Relaxed point defects in Sr2MgGe2O7 (P-421m)

Each is one defect in a periodic cell, named by the atoms that it adds and removes. Nearby atoms may have rearranged, and its site needn't be the most stable one. Unless it was free, the lattice is the bulk crystal's, which may come from another functional.

One Sr vacancy (Ge8Mg4O28Sr7, charge -1, atomic moments summing to 0.9 μB), loosely relaxed in r2SCAN:
47
Lattice="0 8.1752 -5.3183 8.1752 0 -5.3183 -8.1752 0 -5.3183" pbc="T T T"
O 2.927 7.02 -12.114
O -4.866 7.403 -12.074
O -2.657 4.748 -11.852
O -0.632 6.73 -11.79
O -0.021 4.067 -11.572
Ge 1.194 2.872 -10.957
Ge -1.217 5.281 -10.957
Ge -5.26 7.007 -10.368
Ge 2.931 7.021 -10.344
O -4.841 5.462 -9.674
O -6.806 7.418 -9.672
O 3.667 5.604 -9.631
O 1.514 7.758 -9.63
O -4.159 8.113 -9.467
O -1.385 0.763 -9.44
O -3.314 2.707 -9.443
O 1.16 2.664 -9.245
O -1.415 5.251 -9.244
O 7.078 5.092 -9.147
Sr -1.104 2.983 -8.133
Sr 5.501 6.771 -8.112
Sr -6.871 5.394 -8.037
Sr 2.671 1.306 -7.846
Sr -2.779 6.766 -7.849
O -3.256 0.829 -6.71
O 5.291 1.2 -6.744
O -7.516 1.433 -6.534
O -5.532 3.458 -6.471
O 0.372 1.616 -6.424
O -2.47 4.469 -6.432
O 0.314 4.398 -6.314
O -1.087 6.87 -6.162
O 2.78 2.987 -6.15
Ge 1.133 2.986 -5.571
Ge -1.098 5.225 -5.577
Mg -0.024 0.031 -5.353
Mg -4.052 4.07 -5.357
Mg 8.118 0.075 -5.346
Mg 4.16 4.03 -5.346
Ge -3.018 1.07 -4.958
Ge 5.323 1.235 -4.996
O 4.135 0.053 -4.36
O -1.502 0.59 -4.227
O -3.487 2.592 -4.233
O 1.001 2.994 -3.823
Sr 2.68 1.415 -2.794
Sr -1.357 2.733 -2.708

One Mg vacancy (Ge8Mg3O28Sr8, charge -1, atomic moments summing to 0.8 μB), loosely relaxed in r2SCAN:
47
Lattice="0 8.1752 -5.3183 8.1752 0 -5.3183 -8.1752 0 -5.3183" pbc="T T T"
O 2.963 6.957 -12.118
O -2.613 4.703 -11.792
O -0.824 6.815 -11.706
O 0.126 4.27 -11.576
Ge 1.114 2.909 -10.865
Ge -1.2 5.291 -10.898
Mg 4.09 4.086 -10.58
Mg 0.002 8.173 -10.637
Ge 2.883 6.971 -10.376
Ge -5.26 7.065 -10.408
O -3.271 2.675 -9.665
O -4.898 5.502 -9.661
O -3.904 8.056 -9.695
O 1.359 7.346 -9.567
O 3.472 5.558 -9.484
O -1.592 0.456 -9.444
O -6.584 7.718 -9.448
O -1.214 5.209 -9.157
O 1.064 2.969 -9.122
O 7.112 5.203 -9.125
Sr -1.304 2.637 -8.102
Sr -6.875 5.539 -8.105
Sr 2.773 1.334 -7.99
Sr 6.845 2.766 -7.964
Sr 1.332 5.406 -7.964
Sr 5.407 6.843 -7.992
Sr -5.541 1.299 -7.852
Sr -2.634 6.871 -7.854
O 5.207 1.06 -6.831
O -2.962 1.212 -6.799
O 2.971 7.111 -6.831
O -7.716 1.591 -6.508
O 2.617 3.474 -6.474
O -0.461 6.58 -6.51
O 0.835 1.355 -6.383
O -5.495 3.267 -6.29
O -0.122 3.9 -6.258
O -2.676 4.897 -6.297
Ge 1.206 2.883 -5.579
Ge -1.113 5.259 -5.549
Mg 4.09 4.089 -5.376
Ge 5.264 1.108 -5.089
Ge -2.879 1.202 -5.057
O 3.902 0.122 -4.379
O -1.355 0.822 -4.249
O -3.463 2.617 -4.164
O 1.22 2.966 -3.837

One Ge vacancy (Ge7Mg4O28Sr8, charge -4), loosely relaxed in r2SCAN:
47
Lattice="0 8.1752 -5.3183 8.1752 0 -5.3183 -8.1752 0 -5.3183" pbc="T T T"
Sr 1.439 5.525 -13.191
O 3.005 7.096 -12.571
O -2.63 4.816 -11.756
O -0.551 6.733 -11.698
O -0.042 4.043 -11.584
Ge 1.206 2.919 -10.896
Ge -1.167 5.292 -10.897
Mg 4.096 4.15 -10.526
Ge -5.307 6.955 -10.381
O -4.835 5.428 -9.653
O -6.838 7.417 -9.657
O -4.129 8.139 -9.713
O -1.326 0.829 -9.547
O -3.256 2.761 -9.547
O 1.137 2.892 -9.157
O 7.068 5.124 -9.16
O -1.193 5.221 -9.158
O 3.69 5.268 -9.108
O 1.178 7.777 -9.102
Sr 1.55 5.637 -8.328
Sr 5.228 6.716 -8.126
Sr -1.3 2.786 -8.018
Sr 2.754 1.174 -7.815
Sr -2.917 6.839 -7.818
O -2.974 1.112 -6.873
O 5.331 1.244 -6.766
O 2.962 7.046 -6.792
O -7.444 1.454 -6.435
O 0.447 1.548 -6.397
O -5.528 3.534 -6.381
O -2.54 4.533 -6.401
O 2.742 3.126 -6.288
O 0.246 4.333 -6.337
O -0.969 6.829 -6.288
Ge 1.154 2.951 -5.576
Ge -1.138 5.24 -5.578
Mg 4.141 4.047 -5.383
Mg 0.063 0.007 -5.205
Ge -2.955 1.132 -5.14
Ge 5.267 1.179 -4.993
O 4.132 0.044 -4.363
O -1.515 0.643 -4.261
O -3.44 2.574 -4.262
O 1.041 2.982 -3.839
Sr 2.628 1.138 -2.808
Sr -1.355 2.732 -2.754
Mg -0.042 0.05 -0.065

One interstitial O atom (Ge8Mg4O29Sr8, charge -2), loosely relaxed in r2SCAN:
49
Lattice="0 8.1752 -5.3183 8.1752 0 -5.3183 -8.1752 0 -5.3183" pbc="T T T"
Sr -2.787 6.847 -13.188
O 2.968 6.971 -12.087
O -0.521 6.686 -11.757
O -0.09 4.012 -11.577
O -2.684 4.878 -11.631
Ge 1.111 2.878 -10.844
Ge -1.159 5.306 -10.837
Mg -4.14 4.145 -10.573
Mg 8.05 8.125 -10.613
Mg 4.059 4.017 -10.547
Ge -5.309 7.035 -10.377
Ge 2.842 7.028 -10.352
O -6.925 7.191 -9.68
O -1.831 8.04 -9.599
O -3.477 2.687 -9.467
O -4.674 5.635 -9.466
O 3.426 5.551 -9.534
O 1.362 7.46 -9.49
O -1.48 0.706 -9.448
O 1.146 2.935 -9.103
O -1.097 5.115 -9.105
O 6.919 5.149 -9.127
Sr -6.85 5.413 -7.982
Sr 1.373 5.372 -8.004
Sr -5.444 1.328 -7.852
Sr 2.94 1.546 -7.862
Sr -2.901 6.703 -7.938
Sr -1.463 2.723 -7.806
O -3.134 1.05 -6.818
O 2.933 6.958 -6.812
O 5.259 1.252 -6.723
O -2.691 4.575 -6.409
O -7.525 1.379 -6.349
O -5.588 3.419 -6.342
O 2.555 3.556 -6.326
O 0.07 4.204 -6.294
O -0.991 6.75 -6.316
O 1.185 1.253 -6.242
Ge -1.255 5.179 -5.556
Ge 1.058 2.863 -5.516
Mg -0.111 0.105 -5.278
O -1.07 2.049 -5.282
Ge -2.786 1.172 -5.072
Ge 5.234 1.223 -4.981
O -4.419 0.265 -4.455
O 4.035 0.029 -4.33
O -3.439 2.584 -4.111
O 1.195 3.03 -3.764
Sr -1.296 2.745 -2.824

One interstitial O atom (Ge8Mg4O29Sr8, charge -1, atomic moments summing to 0.9 μB), relaxed in r2SCAN:
49
Lattice="0 8.1752 -5.3183 8.1752 0 -5.3183 -8.1752 0 -5.3183" pbc="T T T"
Sr -2.818 6.812 -13.216
O 2.971 6.96 -12.087
O -2.674 4.792 -11.698
O -0.665 6.748 -11.706
O -0.068 4.054 -11.597
Ge 1.106 2.892 -10.856
Ge -1.191 5.279 -10.867
Mg -4.097 4.112 -10.585
Mg 4.029 4.06 -10.573
Mg 8.095 8.118 -10.608
Ge -5.283 6.987 -10.35
Ge 2.853 7.01 -10.351
O -6.835 7.332 -9.581
O -1.486 0.655 -9.475
O -3.452 2.654 -9.488
O 3.41 5.547 -9.509
O -4.689 5.563 -9.464
O 1.371 7.459 -9.502
O 1.085 2.941 -9.114
O -1.167 5.179 -9.127
O 6.964 5.15 -9.133
Sr -6.828 5.4 -7.989
Sr 1.337 5.39 -7.997
Sr -5.476 1.32 -7.88
Sr 2.86 1.452 -7.908
Sr -1.456 2.701 -7.884
Sr -2.851 6.753 -7.922
O -3.164 1.025 -6.794
O 2.91 6.969 -6.779
O 5.211 1.17 -6.742
O -7.54 1.397 -6.357
O -5.599 3.426 -6.366
O 2.627 3.559 -6.395
O -2.677 4.601 -6.398
O -0.834 6.694 -6.357
O 1.085 1.309 -6.28
O 0.036 4.089 -6.298
Ge -1.219 5.166 -5.559
Ge 1.198 2.904 -5.542
Mg -0.053 0.085 -5.283
O -1.199 2.094 -5.238
Ge -2.91 1.22 -5.056
Ge 5.225 1.178 -5.002
O 4.025 0.014 -4.318
O -4.2 0.056 -4.348
O -1.626 0.318 -4.077
O -3.595 2.593 -4.123
O 1.219 3.026 -3.795
Sr -1.379 2.736 -2.761

One interstitial Mg atom (Ge8Mg5O28Sr8, charge +2), relaxed in r2SCAN:
49
Lattice="0 8.1752 -5.3183 8.1752 0 -5.3183 -8.1752 0 -5.3183" pbc="T T T"
Mg 0.001 8.17 -13.297
O 2.918 7.067 -12.15
O -0.603 6.865 -11.866
O -2.639 4.81 -11.712
O 0.025 4.148 -11.615
Ge -1.132 5.363 -10.99
Ge 1.158 2.932 -10.869
Mg -0.001 8.171 -10.457
Ge 2.933 7.016 -10.408
Ge -5.368 7.04 -10.287
O 4.151 8.148 -9.662
O -3.359 2.637 -9.567
O -4.811 5.535 -9.564
O 3.416 5.54 -9.547
O 1.513 7.552 -9.503
O -1.307 0.6 -9.409
O -6.873 7.564 -9.413
O -1.075 5.422 -9.252
O 1.11 2.918 -9.127
O 7.068 5.252 -9.128
Sr -1.517 3.018 -8.028
Sr -6.66 5.152 -8.031
Sr 1.292 5.458 -8.028
Sr 3.024 1.515 -7.929
Sr 5.153 6.656 -7.928
Sr -2.716 6.878 -7.935
O -2.921 1.103 -6.832
O 5.43 1.071 -6.706
O 2.749 7.093 -6.707
O 0.604 1.302 -6.548
O -7.554 1.51 -6.452
O -0.622 6.658 -6.456
O -5.541 3.414 -6.414
O 2.64 3.358 -6.391
O -2.635 4.757 -6.415
O -0.025 4.019 -6.296
Ge 1.131 2.805 -5.671
Ge -1.158 5.237 -5.552
Mg -0.004 8.172 -5.501
Mg -4.087 4.086 -5.321
Mg 4.088 4.086 -5.32
Ge -2.935 1.154 -5.09
Ge 5.366 1.128 -4.968
O -4.158 0.027 -4.346
O -1.517 0.612 -4.185
O -3.412 2.633 -4.229
O 1.076 2.743 -3.932
Sr -1.294 2.71 -2.711
Sr 2.713 1.289 -2.611

One interstitial Ge atom (Ge9Mg4O28Sr8, charge +4), loosely relaxed in r2SCAN:
49
Lattice="0 8.1752 -5.3183 8.1752 0 -5.3183 -8.1752 0 -5.3183" pbc="T T T"
O 2.853 6.939 -12.079
O -2.532 4.633 -11.677
O -0.918 6.864 -11.626
O 0.192 4.278 -11.499
Ge 1.242 2.955 -10.812
Ge -1.133 5.323 -10.81
Mg 4.081 4.194 -10.703
Mg 0.11 8.164 -10.702
Mg 0.091 0.038 -10.587
Mg -4.049 4.172 -10.587
Ge -5.187 7.071 -10.411
Ge 2.813 6.895 -10.339
O -1.543 0.541 -9.713
O -3.558 2.539 -9.705
O 3.959 8.038 -9.555
O 3.335 5.435 -9.49
O -4.64 5.657 -9.507
O 1.352 7.42 -9.491
O -6.604 7.614 -9.506
O 1.105 2.888 -9.076
O -1.196 5.185 -9.074
Sr -1.412 2.676 -8.33
Sr 2.718 1.189 -8.015
Sr 1.327 5.412 -8.045
Sr -6.769 5.479 -8.047
Sr -2.89 6.805 -8.015
Sr 5.304 6.693 -7.907
Sr 6.636 2.542 -7.124
O -2.933 1.148 -7.011
O 4.978 0.889 -6.816
O 3.004 7.092 -6.817
O 1.004 1.346 -6.387
O -7.618 1.553 -6.36
O 2.579 3.814 -6.416
O -2.74 5.097 -6.381
O -0.27 6.665 -6.412
O -5.398 3.179 -6.318
O -0.396 3.689 -6.201
Ge 1.318 2.897 -5.733
Ge -1.186 5.403 -5.728
Ge -2.861 1.22 -5.311
Ge 5.052 0.965 -5.06
Ge -1.011 3.07 -4.553
O -1.19 1.205 -4.505
O -2.877 2.893 -4.51
O -3.941 0.145 -4.438
O 0.785 2.969 -3.988
O -1.109 4.864 -3.985
Sr 2.613 1.218 -2.595

One interstitial Ge atom (Ge9Mg4O28Sr8, charge +2), loosely relaxed in r2SCAN:
49
Lattice="0 8.1752 -5.3183 8.1752 0 -5.3183 -8.1752 0 -5.3183" pbc="T T T"
Sr 1.053 5.715 -13.425
Sr -2.77 6.977 -13.246
O 2.931 6.973 -12.212
O -2.607 4.795 -11.826
O 0.076 4.298 -11.601
O -0.776 6.856 -11.644
Ge 1.262 3.092 -10.979
Ge -1.218 5.339 -10.856
Mg 0.01 0.249 -10.623
Ge -5.346 7.032 -10.555
Ge 2.972 7.049 -10.466
Mg 4.145 3.99 -10.419
O -5.227 5.363 -9.976
O -3.958 7.831 -9.709
O -3.38 2.848 -9.573
O 3.564 5.637 -9.581
O 1.489 7.55 -9.643
O -6.696 7.712 -9.626
O -1.421 0.755 -9.419
O 1.256 3.058 -9.232
O 7.038 5.46 -9.212
O -1.279 5.185 -9.116
Sr 1.409 5.487 -8.196
Sr 6.895 2.997 -8.068
Sr -3.718 5.202 -8.104
Sr 2.636 1.238 -8.037
Sr -1.179 2.722 -7.892
Ge -2.166 7.752 -7.65
O 2.889 7.203 -6.962
O -2.834 1.137 -6.67
O 5.63 1.236 -6.723
O -7.51 1.636 -6.472
O 2.673 3.117 -6.502
O -5.392 3.563 -6.47
O -0.756 6.987 -6.434
O 0.424 1.6 -6.348
O 0.246 4.415 -6.299
O -2.475 4.463 -6.231
Ge 1.176 3.016 -5.583
Mg 4.045 4.05 -5.645
Ge -1.109 5.392 -5.629
Mg -0.04 0.087 -5.244
Ge 5.334 1.32 -4.963
Ge -2.937 1.033 -4.947
O 4.069 0.163 -4.48
O -3.547 2.434 -4.058
O -1.454 0.613 -3.913
O 1.058 3.04 -3.844
Sr 2.643 1.386 -2.694

One interstitial Ge atom (Ge9Mg4O28Sr8, charge +3, atomic moments summing to 0.8 μB), loosely relaxed in r2SCAN:
49
Lattice="0 8.1752 -5.3183 8.1752 0 -5.3183 -8.1752 0 -5.3183" pbc="T T T"
O 2.847 6.931 -12.095
O -2.556 4.655 -11.666
O -0.884 6.842 -11.66
O 0.174 4.256 -11.512
Ge 1.247 2.956 -10.825
Ge -1.132 5.322 -10.822
Mg -4.1 4.166 -10.615
Mg -8.088 8.162 -10.615
Ge 2.801 6.884 -10.358
Ge -5.17 7.089 -10.419
O -1.533 0.579 -9.749
O -3.537 2.546 -9.728
O 3.326 5.421 -9.52
O -4.637 5.66 -9.526
O 1.34 7.412 -9.52
O -6.601 7.612 -9.523
O 3.943 8.016 -9.529
O 7.102 5.11 -9.297
O 1.095 2.904 -9.091
O -1.18 5.171 -9.088
Sr -1.411 2.678 -8.264
Sr 1.333 5.418 -8.054
Sr -6.781 5.463 -8.07
Sr 2.724 1.221 -8.039
Sr -2.858 6.814 -8.041
Sr 5.326 6.684 -7.91
O -2.946 1.133 -7.01
Sr 6.592 2.482 -6.932
O 4.912 0.83 -6.787
O 2.99 7.074 -6.828
O 2.569 3.764 -6.489
O -0.322 6.66 -6.49
O 0.977 1.35 -6.439
O -5.416 3.22 -6.358
O -2.734 5.072 -6.437
O -7.582 1.525 -6.348
O -0.433 3.654 -6.046
Ge 1.292 2.892 -5.737
Ge -1.191 5.381 -5.737
Mg 0.097 0.003 -5.411
Mg -4.08 4.187 -5.415
Ge -2.823 1.259 -5.302
Ge 5.025 0.942 -5.037
O -3.937 0.153 -4.464
O -1.195 1.149 -4.505
O -2.935 2.892 -4.515
Ge -0.974 3.115 -4.243
O 1.022 3.007 -3.978
Sr 2.613 1.24 -2.598

O in place of one Sr atom (Ge8Mg4O29Sr7, charge +2, atomic moments summing to 1.7 μB), loosely relaxed in r2SCAN:
48
Lattice="0 8.1752 -5.3183 8.1752 0 -5.3183 -8.1752 0 -5.3183" pbc="T T T"
Sr -2.514 6.938 -13.393
Sr 1.266 5.36 -13.153
O 2.993 7.086 -12.144
O -2.76 5.027 -11.784
O -0.457 6.64 -11.686
O -0.246 3.85 -11.571
Ge 1.141 2.869 -10.939
Ge -1.225 5.236 -10.939
Ge 3.019 7.109 -10.389
Ge -5.519 6.751 -10.203
O -4.288 7.984 -9.917
O 3.794 5.695 -9.664
O 1.6 7.881 -9.665
O -1.357 0.804 -9.582
O -3.259 2.74 -9.586
O -4.904 5.316 -9.457
O -6.943 7.372 -9.437
O 1.036 2.654 -9.205
O -1.421 5.135 -9.201
O 7.085 5.095 -9.102
Sr -5.327 1.58 -8.071
Sr 2.766 1.296 -7.988
Sr -1.279 2.809 -8.034
Sr -2.795 6.863 -7.987
O 1.403 5.422 -7.098
O -3.073 1.019 -6.924
O 5.271 1.181 -6.873
O 2.29 6.477 -6.716
O -7.246 1.338 -6.472
O -5.629 3.639 -6.365
O 0.261 1.759 -6.334
O -2.337 4.365 -6.349
O 2.841 2.905 -6.15
O -1.162 6.934 -6.168
O 0.717 4.803 -5.935
Ge 1.251 2.916 -5.482
Ge -1.174 5.346 -5.493
Mg -8.151 0.058 -5.363
Mg 4.141 4.101 -5.368
Mg -0.046 0.057 -5.326
Mg -4.033 4.051 -5.328
Ge -3.061 1.031 -5.188
Ge 5.338 1.253 -5.138
O 4.19 0.119 -4.362
O -1.643 0.464 -4.296
O -3.621 2.454 -4.299
O 1.002 3 -3.772
Sr -1.424 2.668 -2.892

O in place of one Sr atom (Ge8Mg4O29Sr7, charge -2), loosely relaxed in r2SCAN:
48
Lattice="0 8.1752 -5.3183 8.1752 0 -5.3183 -8.1752 0 -5.3183" pbc="T T T"
O 2.887 7.052 -12.096
O -2.644 4.686 -11.835
O -0.727 6.735 -11.756
O -0.007 4.081 -11.539
Ge 1.166 2.881 -10.865
Ge -1.231 5.259 -10.913
Mg -0.068 0.034 -10.61
Mg -3.995 4.036 -10.598
Ge -5.3 6.947 -10.443
Ge 2.977 6.881 -10.348
O 4.068 5.639 -9.77
O 1.35 6.345 -9.669
O -4.858 5.447 -9.612
O -6.805 7.396 -9.625
O 1.419 7.9 -9.567
O -4.163 8.087 -9.567
O -1.473 0.636 -9.418
O -3.315 2.657 -9.432
O 1.091 2.632 -9.161
O -1.535 5.166 -9.218
O 7.112 5.079 -9.095
Sr -1.212 2.826 -8.004
Sr -6.874 5.395 -8.028
Sr 5.427 6.799 -8.012
Sr 2.719 1.287 -7.854
Sr -5.403 1.352 -7.883
Sr -2.795 6.764 -7.854
O 3.149 7.215 -6.806
O 5.276 1.121 -6.717
O -2.968 1.184 -6.712
O -7.541 1.441 -6.445
O 0.421 1.611 -6.378
O -2.377 4.373 -6.402
O -5.528 3.45 -6.336
O 0.402 4.413 -6.197
O -1.087 6.835 -6.159
O 2.834 2.95 -6.116
Ge 1.197 2.963 -5.506
Ge -1.069 5.206 -5.527
Mg -0.131 0.056 -5.378
Mg -3.941 3.965 -5.334
Ge -2.997 1.088 -4.977
Ge 5.251 1.165 -4.971
O 3.967 0.078 -4.32
O -1.527 0.559 -4.147
O -3.512 2.543 -4.103
O 1.066 2.911 -3.755
Sr -1.355 2.703 -2.664

O in place of one Sr atom (Ge8Mg4O29Sr7, charge -4), loosely relaxed in r2SCAN:
48
Lattice="0 8.1752 -5.3183 8.1752 0 -5.3183 -8.1752 0 -5.3183" pbc="T T T"
Sr 1.332 5.385 -13.193
O 2.928 7.015 -12.056
O -0.691 6.817 -11.793
O -2.558 4.874 -11.697
O -0.308 3.719 -11.51
Ge 1.244 3.039 -10.854
Ge -0.953 5.307 -10.851
Mg 0.023 0.123 -10.572
Mg -3.909 4.104 -10.565
O 1.202 5.347 -10.59
Ge -5.298 6.947 -10.361
Ge 2.542 6.652 -10.319
O 3.748 5.579 -9.573
O 1.499 7.893 -9.586
O 4.094 8.15 -9.646
O -4.814 5.465 -9.521
O -6.816 7.344 -9.549
O -4.168 8.134 -9.532
O -1.381 0.783 -9.445
O -3.316 2.68 -9.423
O 1.213 2.646 -9.151
O -1.429 5.27 -9.164
O 7.044 5.103 -9.105
Sr -1.163 2.921 -8.075
Sr 6.744 2.733 -8.026
Sr 5.353 6.776 -7.971
Sr -2.828 6.791 -7.795
Sr 2.727 1.275 -7.749
O -2.96 1.14 -6.739
O 5.264 1.195 -6.708
O 3.121 7.164 -6.732
O -5.459 3.428 -6.481
O 0.438 1.66 -6.382
O -2.444 4.526 -6.395
O -7.288 1.434 -6.349
O 0.333 4.425 -6.235
O 2.836 3.083 -6.107
O -1.035 6.921 -6.135
Ge 1.194 3.021 -5.507
Ge -1.081 5.283 -5.526
Mg -0.053 0.084 -5.328
Mg -4.019 4.058 -5.335
Ge -3.002 1.106 -5.009
Ge 5.247 1.147 -4.937
O -1.523 0.609 -4.168
O -3.505 2.588 -4.176
O 1.011 2.982 -3.768
Sr 2.731 1.271 -2.674

O in place of one Sr atom (Ge8Mg4O29Sr7, charge +1, atomic moments summing to 0.8 μB), loosely relaxed in r2SCAN:
48
Lattice="0 8.1752 -5.3183 8.1752 0 -5.3183 -8.1752 0 -5.3183" pbc="T T T"
Sr -2.555 6.903 -13.412
Sr 1.267 5.359 -13.149
O 3.001 7.087 -12.159
O -2.756 5.005 -11.786
O -0.477 6.646 -11.696
O -0.235 3.861 -11.555
Ge 1.148 2.863 -10.921
Ge -1.233 5.243 -10.922
Mg -4.031 4.094 -10.675
Ge 3.007 7.099 -10.398
Ge -5.519 6.748 -10.21
O -4.286 7.983 -9.907
O 3.795 5.695 -9.68
O 1.6 7.889 -9.687
O -1.36 0.794 -9.568
O -3.271 2.729 -9.572
O -4.904 5.317 -9.453
O -6.937 7.371 -9.429
O 1.063 2.659 -9.193
O -1.425 5.159 -9.193
O 7.086 5.1 -9.101
Sr -5.369 1.532 -8.091
Sr -1.261 2.83 -8.072
Sr 2.764 1.299 -7.977
Sr -2.788 6.859 -7.978
O 1.409 5.434 -7.102
O -3.09 1.004 -6.924
O 5.281 1.191 -6.866
O 2.293 6.507 -6.702
O -7.268 1.343 -6.469
O -5.624 3.621 -6.374
O 0.246 1.781 -6.333
O -2.32 4.352 -6.347
O 2.836 2.912 -6.152
O -1.154 6.929 -6.17
O 0.718 4.805 -5.934
Ge 1.246 2.935 -5.482
Ge -1.155 5.341 -5.495
Mg -8.154 0.056 -5.352
Mg -0.035 0.061 -5.336
Mg -4.031 4.062 -5.336
Ge -3.063 1.031 -5.189
Ge 5.341 1.249 -5.128
O 4.19 0.11 -4.37
O -1.637 0.473 -4.303
O -3.613 2.46 -4.304
O 1.008 3.002 -3.77
Sr -1.414 2.674 -2.881

O in place of one Sr atom (Ge8Mg4O29Sr7, charge -1, atomic moments summing to 0.9 μB), loosely relaxed in r2SCAN:
48
Lattice="0 8.1752 -5.3183 8.1752 0 -5.3183 -8.1752 0 -5.3183" pbc="T T T"
Sr -2.718 6.792 -13.262
O 2.981 6.929 -12.109
O -2.628 4.655 -11.813
O -0.676 6.688 -11.735
O 0.032 4.066 -11.563
Ge 1.172 2.846 -10.873
Ge -1.202 5.207 -10.914
Mg -4.014 4.022 -10.615
Ge -5.329 6.954 -10.467
Ge 3.229 6.806 -10.404
O -4.861 5.451 -9.658
O 1.489 6.804 -9.652
O 4.028 5.51 -9.616
O -6.821 7.386 -9.616
O -4.202 8.079 -9.565
O 1.163 8.103 -9.465
O -1.494 0.632 -9.413
O -3.367 2.648 -9.402
O 1.081 2.634 -9.167
O -1.406 5.141 -9.206
O 7.09 5.076 -9.108
Sr -6.876 5.358 -8.077
Sr -1.195 2.848 -7.998
Sr 2.693 1.288 -7.871
Sr -5.361 1.43 -7.877
Sr -2.729 6.749 -7.935
O 3.127 7.262 -6.828
O -2.811 1.108 -6.66
O 5.235 1.11 -6.704
O -7.537 1.414 -6.457
O 0.485 1.562 -6.386
O -2.44 4.439 -6.43
O -5.513 3.42 -6.333
O 2.823 2.975 -6.159
O 0.316 4.331 -6.242
O -1.082 6.829 -6.172
Mg -0.371 0.135 -5.488
Ge 1.204 2.956 -5.519
Ge -1.095 5.201 -5.538
Mg 8.093 0.023 -5.289
Mg -3.938 3.923 -5.34
Ge 5.249 1.185 -4.966
Ge -3.033 1.079 -4.931
O 3.941 0.067 -4.319
O -1.576 0.548 -4.077
O -3.533 2.541 -4.086
O 1.077 2.925 -3.77
Sr -1.362 2.694 -2.65

O in place of one Sr atom (Ge8Mg4O29Sr7, charge -3, atomic moments summing to 0.8 μB), loosely relaxed in r2SCAN:
48
Lattice="0 8.1752 -5.3183 8.1752 0 -5.3183 -8.1752 0 -5.3183" pbc="T T T"
Sr 1.367 5.4 -13.187
O 3.044 7.144 -12.106
O -2.653 4.784 -11.742
O -0.626 6.708 -11.694
O -0.187 3.841 -11.541
Ge 1.176 2.836 -10.893
Ge -1.151 5.219 -10.863
Mg -0.016 0.028 -10.584
Mg -3.996 4.061 -10.551
O 1.394 5.658 -10.579
Ge -5.29 6.947 -10.371
Ge 2.786 6.941 -10.335
O 3.74 5.62 -9.593
O -6.809 7.344 -9.559
O -4.173 8.146 -9.553
O 1.6 8.083 -9.644
O 4.163 8.14 -9.645
O -4.786 5.481 -9.511
O -1.368 0.774 -9.443
O -3.349 2.655 -9.409
O 1.148 2.628 -9.177
O -1.441 5.183 -9.16
O 7.008 5.102 -9.079
Sr -1.212 2.864 -7.992
Sr 5.37 6.773 -7.961
Sr 2.748 1.316 -7.786
Sr -2.818 6.798 -7.833
O -2.932 1.124 -6.739
O 5.293 1.231 -6.712
O 3.135 7.173 -6.744
O -7.415 1.344 -6.447
O 0.394 1.634 -6.377
O -5.538 3.421 -6.399
O -2.5 4.489 -6.383
O 0.273 4.382 -6.211
O 2.783 3.064 -6.11
O -1.092 6.872 -6.131
Ge 1.151 2.985 -5.488
Ge -1.14 5.239 -5.507
Mg -0.035 0.064 -5.292
Mg -4.059 4.052 -5.295
Ge -2.989 1.103 -5.007
Ge 5.292 1.173 -4.958
O -1.524 0.573 -4.159
O -3.494 2.581 -4.166
O 1.023 2.997 -3.741
Sr 2.782 1.312 -2.668
Sr -1.386 2.717 -2.719

O in place of one Mg atom (Ge8Mg3O29Sr8, charge +2), loosely relaxed in r2SCAN:
48
Lattice="0 8.1752 -5.3183 8.1752 0 -5.3183 -8.1752 0 -5.3183" pbc="T T T"
Sr 1.32 5.356 -13.23
Sr -2.765 6.774 -13.146
O 2.97 7.091 -12.165
O -0.474 6.656 -11.726
O -0.104 3.95 -11.557
O -2.667 4.921 -11.564
Ge 1.126 2.827 -10.873
Ge -1.106 5.272 -10.827
Mg -4.056 4.085 -10.562
O 7.841 8.065 -10.608
Ge -5.346 7.008 -10.428
Ge 2.965 7.033 -10.423
O -1.267 0.503 -9.746
O 4.24 8.127 -9.699
O -3.136 2.608 -9.621
O 3.424 5.523 -9.639
O 1.547 7.648 -9.573
O -4.729 5.606 -9.523
O -6.849 7.287 -9.488
O 1.089 2.876 -9.134
O -1.01 5.266 -9.076
O 7.018 5.201 -9.011
Sr 1.444 5.403 -8.145
Sr -2.842 6.857 -8.082
Sr 2.574 1.283 -7.892
Sr -1.279 2.851 -7.939
O -2.921 1.047 -6.915
O 5.214 1.086 -6.931
O 2.898 6.991 -6.842
O -7.538 1.395 -6.522
O 0.43 1.626 -6.35
O -5.57 3.341 -6.383
O -2.539 4.891 -6.429
O 2.714 3.275 -6.301
O 0.188 4.417 -6.182
O -0.984 7.072 -6.065
Ge 1.165 2.999 -5.511
Mg -4.055 4.093 -5.415
Ge -1.177 5.266 -5.402
Mg -0.001 0.01 -5.319
Ge -2.931 1.128 -5.164
Ge 5.251 1.146 -5.219
O -4.335 0.191 -4.463
O -3.136 2.718 -4.45
O -1.581 0.412 -4.267
O 1.121 2.974 -3.771
Sr -1.293 2.622 -2.763
Sr 2.742 1.235 -2.616
